Relaxed surfaces of Ni7H8 (Fm-3m)

Miller indices refer to the conventional cell with roughly a = 7.3 Å. A slab's termination, or an adsorbate's site, needn't be the most stable one. Unless it was free, the lattice is the bulk crystal's, which may come from another functional.

A (311) slab (64 H and 56 Ni atoms), relaxed in RPBE:
120
Lattice="5.2389 0 0 0 17.3755 0 0 0 22.9155" pbc="T T F"
Ni 0.13 15.101 7.222
H 1.206 16.497 7.295
H 4.054 16.313 7.527
H 1.343 7.732 7.637
H 3.989 7.732 7.637
H 0.067 12.13 7.633
H 2.676 12.109 7.633
H 0.036 3.367 7.655
H 2.655 3.358 7.666
Ni 3.988 13.073 8.142
Ni 2.617 17.269 8.134
Ni 1.343 4.309 8.191
Ni 3.967 4.308 8.191
Ni 0.046 8.684 8.161
Ni 2.667 8.669 8.159
Ni 1.383 13.08 8.159
Ni 0.025 17.342 8.181
H 0.036 5.5 8.394
H 1.351 9.889 8.398
H 3.987 9.893 8.393
H 1.34 1.14 8.461
H 3.941 1.122 8.467
H 2.658 5.534 8.483
H 2.687 14.208 8.506
H 0.054 14.215 8.649
Ni 2.679 11.058 9.043
Ni 0.035 2.325 9.082
Ni 2.654 2.309 9.066
Ni 1.357 6.698 9.074
Ni 3.97 6.696 9.073
Ni 0.057 11.071 9.05
Ni 3.934 15.396 9.249
Ni 1.35 15.396 9.343
H 1.332 3.443 9.724
H 3.973 3.439 9.72
H 2.665 7.867 9.684
H 1.375 12.166 9.738
H 3.982 12.169 9.734
H 0.047 7.827 9.76
H 2.654 16.524 9.834
H 0.048 16.595 9.813
Ni 3.97 0.389 10.338
Ni 0.038 4.76 10.344
Ni 2.655 4.811 10.343
Ni 1.37 9.081 10.316
Ni 3.966 9.079 10.318
Ni 1.332 0.39 10.357
Ni 0.043 13.433 10.397
Ni 2.674 13.423 10.383
H 2.654 1.586 10.913
H 1.317 5.891 10.85
H 4.001 5.882 10.851
H 2.672 10.214 10.893
H 0.052 10.274 10.894
H 1.365 14.579 10.948
H 3.955 14.567 10.932
H 0.034 1.518 10.957
Ni 0.055 7.103 11.392
Ni 1.345 2.765 11.459
Ni 3.965 2.764 11.457
Ni 3.982 11.449 11.459
Ni 1.363 11.455 11.456
Ni 2.675 15.801 11.523
H 0.034 3.943 12.002
H 2.654 4.01 11.959
H 1.336 8.337 11.983
H 3.985 8.325 11.967
H 2.671 12.63 12.022
H 0.052 12.69 12.022
H 1.382 17.022 12.065
H 3.936 17.013 12.065
Ni 0.055 9.482 12.533
Ni 2.662 9.471 12.518
Ni 0.035 0.718 12.572
Ni 2.658 0.769 12.572
Ni 1.351 5.14 12.578
Ni 3.952 5.138 12.558
Ni 1.347 13.825 12.598
Ni 3.99 13.823 12.6
H 2.668 6.309 13.102
H 0.035 6.38 13.082
H 1.353 2.09 13.195
H 3.952 2.085 13.191
H 1.363 10.735 13.182
H 3.995 10.738 13.177
H 0.046 15.037 13.231
H 2.666 15.077 13.156
Ni 3.969 7.508 13.573
Ni 1.314 7.508 13.666
Ni 0.034 3.219 13.85
Ni 2.654 3.203 13.834
Ni 1.351 16.208 13.843
Ni 3.977 16.206 13.842
Ni 0.06 11.846 13.873
Ni 2.677 11.833 13.865
H 2.673 8.689 14.266
H 1.321 4.407 14.449
H 0.068 8.696 14.409
H 0.039 17.37 14.433
H 2.656 0.028 14.521
H 3.959 4.388 14.454
H 1.367 13.011 14.522
H 3.97 13.015 14.517
Ni 1.347 1.22 14.725
Ni 3.963 1.22 14.725
Ni 2.644 5.562 14.735
Ni 5.237 5.635 14.781
Ni 1.368 9.831 14.774
Ni 4.002 9.824 14.757
Ni 0.047 14.235 14.756
Ni 2.666 14.22 14.754
H 0.035 2.17 15.249
H 2.655 2.161 15.261
H 0.057 10.795 15.282
H 2.686 10.774 15.282
H 1.37 15.172 15.279
H 3.963 15.172 15.278
H 1.435 6.591 15.389
H 3.826 6.407 15.621
Ni 2.749 7.803 15.694

A (311) slab with H added as an adsorbate (65 H and 56 Ni atoms), relaxed in RPBE with the first 71 atoms held:
121
Lattice="5.2389 0 0 0 17.3755 0 0 0 22.9155" pbc="T T F"
Ni 0.13 15.101 5.972
H 1.206 16.497 6.045
H 4.054 16.313 6.277
H 0.036 3.367 6.405
H 2.655 3.358 6.416
H 1.343 7.732 6.387
H 3.989 7.732 6.387
H 0.067 12.13 6.383
H 2.676 12.109 6.383
Ni 1.343 4.309 6.941
Ni 3.967 4.308 6.941
Ni 0.046 8.684 6.911
Ni 2.667 8.669 6.909
Ni 1.383 13.08 6.909
Ni 3.988 13.073 6.892
Ni 0.025 17.342 6.931
Ni 2.617 17.269 6.884
H 0.036 5.5 7.144
H 1.351 9.889 7.148
H 3.987 9.893 7.143
H 1.34 1.14 7.211
H 3.941 1.122 7.217
H 2.658 5.534 7.233
H 2.687 14.208 7.256
H 0.054 14.215 7.399
Ni 0.035 2.325 7.832
Ni 2.654 2.309 7.816
Ni 1.357 6.698 7.824
Ni 3.97 6.696 7.823
Ni 0.057 11.071 7.8
Ni 2.679 11.058 7.793
Ni 3.934 15.396 7.999
Ni 1.35 15.396 8.093
H 2.665 7.867 8.434
H 1.332 3.443 8.474
H 3.973 3.439 8.47
H 0.047 7.827 8.51
H 1.375 12.166 8.488
H 3.982 12.169 8.484
H 2.654 16.524 8.584
H 0.048 16.595 8.563
Ni 1.332 0.39 9.107
Ni 3.97 0.389 9.088
Ni 0.038 4.76 9.094
Ni 2.655 4.811 9.093
Ni 1.37 9.081 9.066
Ni 3.966 9.079 9.068
Ni 0.043 13.433 9.147
Ni 2.674 13.423 9.133
H 1.317 5.891 9.6
H 4.001 5.882 9.601
H 2.672 10.214 9.643
H 0.052 10.274 9.644
H 0.034 1.518 9.707
H 2.654 1.586 9.663
H 1.365 14.579 9.698
H 3.955 14.567 9.682
Ni 0.055 7.103 10.142
Ni 1.345 2.765 10.209
Ni 3.965 2.764 10.207
Ni 3.982 11.449 10.209
Ni 1.363 11.455 10.206
Ni 2.675 15.801 10.273
H 2.654 4.01 10.709
H 1.336 8.337 10.733
H 3.985 8.325 10.717
H 0.034 3.943 10.752
H 2.671 12.63 10.772
H 0.052 12.69 10.772
H 1.382 17.022 10.815
H 3.936 17.013 10.815
Ni 0.035 0.719 11.321
Ni 2.658 0.769 11.32
Ni 1.35 5.141 11.327
Ni 3.951 5.135 11.303
Ni 0.048 9.486 11.304
Ni 2.667 9.477 11.276
Ni 1.346 13.825 11.346
Ni 3.993 13.827 11.345
H 0.032 6.371 11.838
H 1.352 2.094 11.947
H 3.954 2.09 11.944
H 2.67 6.301 11.851
H 1.371 10.733 11.939
H 2.667 15.085 11.909
H 3.995 10.727 11.973
H 0.044 15.048 11.985
Ni 3.966 7.503 12.304
Ni 1.32 7.516 12.42
Ni 0.036 3.218 12.599
Ni 2.656 3.205 12.584
Ni 0.055 11.838 12.621
Ni 2.686 11.842 12.593
Ni 1.351 16.21 12.594
Ni 3.978 16.208 12.593
H 0.096 8.72 13.027
H 2.641 8.663 12.968
H 1.313 4.414 13.203
H 3.952 4.39 13.194
H 0.04 17.369 13.185
H 2.657 0.029 13.275
H 1.368 13.018 13.257
H 3.975 13.01 13.266
Ni 1.349 1.223 13.475
Ni 3.963 1.221 13.474
Ni 2.636 5.571 13.484
Ni 5.224 5.634 13.525
Ni 1.386 9.846 13.52
Ni 0.048 14.234 13.503
Ni 2.667 14.219 13.5
Ni 4.01 9.822 13.617
H 0.036 2.171 13.999
H 2.657 2.162 14.012
H 0.084 10.816 14.04
H 2.676 10.844 13.991
H 1.37 15.171 14.026
H 3.964 15.17 14.027
H 1.467 6.638 14.118
H 3.834 6.355 14.389
Ni 2.82 7.813 14.463
H 3.796 8.974 15.001
